Relaxed point defects in Pt4HgSn7 (P-43m)

Each is one defect in a periodic cell, named by the atoms that it adds and removes. Nearby atoms may have rearranged, and its site needn't be the most stable one. Unless it was free, the lattice is the bulk crystal's, which may come from another functional.

One interstitial H atom (HHg4Pt16Sn28), relaxed in r2SCAN with the lattice free:
49
Lattice="-6.4395 -6.455 -6.455 -6.4853 -6.4616 6.5069 -6.4853 6.5069 -6.4616" pbc="T T T"
Pt -14.55 -1.61 -11.193
Sn -12.864 -3.19 -9.661
Sn -12.882 0.061 -9.672
Sn -16.113 -3.17 -9.63
Pt -14.517 -4.751 -8.075
Pt -11.212 -1.602 -8.096
Hg -12.885 0.045 -6.484
Hg -12.873 -6.433 -6.43
Sn -9.694 -6.412 -6.409
Sn -16.099 -3.166 -6.409
Sn -12.869 -3.17 -6.415
Sn -9.638 -3.184 -6.437
Sn -9.637 0.054 -6.437
Sn -9.654 3.279 -6.434
H -18.231 -5.828 -5.824
Pt -11.219 -4.763 -4.76
Pt -14.529 -1.586 -4.753
Pt -8.053 -1.619 -4.781
Pt -11.24 1.714 -4.785
Pt -14.517 -8.078 -4.748
Pt -17.681 -4.752 -4.749
Sn -12.864 -9.664 -3.187
Sn -16.113 -9.633 -3.167
Sn -16.099 -6.412 -3.163
Sn -12.869 -6.418 -3.167
Sn -9.638 -6.44 -3.181
Sn -16.118 -3.157 -3.154
Sn -12.873 -3.187 -3.184
Sn -9.618 -3.196 -3.193
Sn -6.385 -3.21 -3.207
Sn -9.644 0.043 -3.221
Sn -6.408 0.036 -3.193
Sn -12.877 0.076 -3.249
Pt -14.55 -11.196 -1.607
Pt -11.212 -8.099 -1.599
Pt -14.529 -4.756 -1.583
Pt -8.053 -4.784 -1.616
Pt -11.178 -1.63 -1.627
Pt -4.744 -1.627 -1.624
Hg -13.314 -0.343 -0.34
Hg -12.885 -6.487 0.048
Sn -9.644 -3.224 0.046
Sn -6.408 -3.196 0.039
Sn -9.586 0.011 0.014
Sn -12.882 -9.675 0.064
Sn -9.637 -6.44 0.057
Sn -12.877 -3.252 0.079
Pt -11.24 -4.788 1.717
Sn -9.654 -6.437 3.282
